Relaxed surfaces of Nb5Sb4 (I4/m)

Miller indices refer to the conventional cell with roughly a = 10.3 Å, c = 3.6 Å. A slab's termination, or an adsorbate's site, needn't be the most stable one. Unless it was free, the lattice is the bulk crystal's, which may come from another functional.

A (001) slab (25 Nb and 20 Sb atoms), relaxed in RPBE:
45
Lattice="10.4797 0 0 0 10.4797 0 0 0 21.981" pbc="T T F"
Sb 2.765 0.937 7.063
Sb 9.542 2.765 7.063
Sb 0.937 7.715 7.063
Sb 7.715 9.542 7.063
Nb 4.012 3.474 7.547
Nb 7.006 4.012 7.547
Nb 3.474 6.468 7.547
Nb 6.468 7.006 7.547
Nb 0 0 7.565
Nb 8.49 1.28 9.182
Nb 1.28 1.99 9.182
Sb 5.752 2.078 9.156
Sb 2.078 4.727 9.156
Sb 8.402 5.752 9.156
Sb 4.727 8.402 9.156
Nb 9.2 8.49 9.182
Nb 1.99 9.2 9.182
Nb 5.24 5.24 9.322
Nb 0 0 10.991
Sb 3.024 0.631 10.991
Sb 9.849 3.024 10.991
Nb 3.88 3.312 10.991
Nb 7.168 3.88 10.991
Nb 3.312 6.6 10.991
Nb 6.6 7.168 10.991
Sb 0.631 7.456 10.991
Sb 7.456 9.849 10.991
Nb 5.24 5.24 12.659
Nb 8.49 1.28 12.8
Nb 1.28 1.99 12.8
Sb 5.752 2.078 12.825
Sb 2.078 4.727 12.825
Sb 8.402 5.752 12.825
Sb 4.727 8.402 12.825
Nb 9.2 8.49 12.8
Nb 1.99 9.2 12.8
Nb 0 0 14.416
Nb 4.012 3.474 14.434
Nb 7.006 4.012 14.434
Nb 3.474 6.468 14.434
Nb 6.468 7.006 14.434
Sb 2.765 0.937 14.918
Sb 9.542 2.765 14.918
Sb 0.937 7.715 14.918
Sb 7.715 9.542 14.918

A (001) slab with H added as an adsorbate (1 H, 25 Nb and 20 Sb atoms), relaxed in RPBE with the first 27 atoms held:
46
Lattice="10.4797 0 0 0 10.4797 0 0 0 21.981" pbc="T T F"
Sb 2.765 0.937 5.813
Sb 9.542 2.765 5.813
Sb 0.937 7.715 5.813
Sb 7.715 9.542 5.813
Nb 0 0 6.315
Nb 4.012 3.474 6.297
Nb 7.006 4.012 6.297
Nb 3.474 6.468 6.297
Nb 6.468 7.006 6.297
Nb 8.49 1.28 7.932
Nb 1.28 1.99 7.932
Sb 5.752 2.078 7.906
Sb 2.078 4.727 7.906
Sb 8.402 5.752 7.906
Sb 4.727 8.402 7.906
Nb 9.2 8.49 7.932
Nb 1.99 9.2 7.932
Nb 5.24 5.24 8.072
Nb 0 0 9.741
Sb 3.024 0.631 9.741
Sb 9.849 3.024 9.741
Nb 3.88 3.312 9.741
Nb 7.168 3.88 9.741
Nb 3.312 6.6 9.741
Nb 6.6 7.168 9.741
Sb 0.631 7.456 9.741
Sb 7.456 9.849 9.741
Nb 5.237 5.227 11.418
Nb 8.483 1.295 11.543
Nb 1.277 2.019 11.537
Sb 2.052 4.731 11.541
Nb 2.016 9.22 11.548
Sb 5.746 2.068 11.594
Sb 8.415 5.739 11.569
Sb 4.712 8.367 11.582
Nb 9.202 8.497 11.571
Nb 3.938 3.49 13.22
Nb 7.03 4.008 13.185
Nb 3.451 6.387 13.24
Nb 6.492 6.991 13.171
Nb 10.35 10.363 13.17
Sb 2.823 0.879 13.544
Sb 9.609 2.784 13.607
Sb 0.925 7.707 13.648
Sb 7.653 9.548 13.692
H 3.456 4.885 14.492

A (001) slab with H added as an adsorbate (1 H, 25 Nb and 20 Sb atoms), relaxed in RPBE with the first 27 atoms held:
46
Lattice="10.4797 0 0 0 10.4797 0 0 0 21.981" pbc="T T F"
Sb 2.765 0.937 5.813
Sb 9.542 2.765 5.813
Sb 0.937 7.715 5.813
Sb 7.715 9.542 5.813
Nb 0 0 6.315
Nb 4.012 3.474 6.297
Nb 7.006 4.012 6.297
Nb 3.474 6.468 6.297
Nb 6.468 7.006 6.297
Nb 8.49 1.28 7.932
Nb 1.28 1.99 7.932
Sb 5.752 2.078 7.906
Sb 2.078 4.727 7.906
Sb 8.402 5.752 7.906
Sb 4.727 8.402 7.906
Nb 9.2 8.49 7.932
Nb 1.99 9.2 7.932
Nb 5.24 5.24 8.072
Nb 0 0 9.741
Sb 3.024 0.631 9.741
Sb 9.849 3.024 9.741
Nb 3.88 3.312 9.741
Nb 7.168 3.88 9.741
Nb 3.312 6.6 9.741
Nb 6.6 7.168 9.741
Sb 0.631 7.456 9.741
Sb 7.456 9.849 9.741
Nb 5.24 5.24 11.396
Nb 8.486 1.275 11.549
Nb 1.275 1.994 11.549
Nb 9.204 8.486 11.549
Nb 1.994 9.204 11.549
Sb 5.751 2.084 11.579
Sb 2.084 4.729 11.579
Sb 8.395 5.751 11.579
Sb 4.729 8.395 11.579
Nb 0 0 13.164
Nb 4.004 3.466 13.202
Nb 7.013 4.004 13.202
Nb 3.466 6.476 13.202
Nb 6.476 7.013 13.202
H 5.24 5.24 13.557
Sb 2.769 0.93 13.666
Sb 9.55 2.769 13.666
Sb 0.93 7.71 13.666
Sb 7.71 9.55 13.666
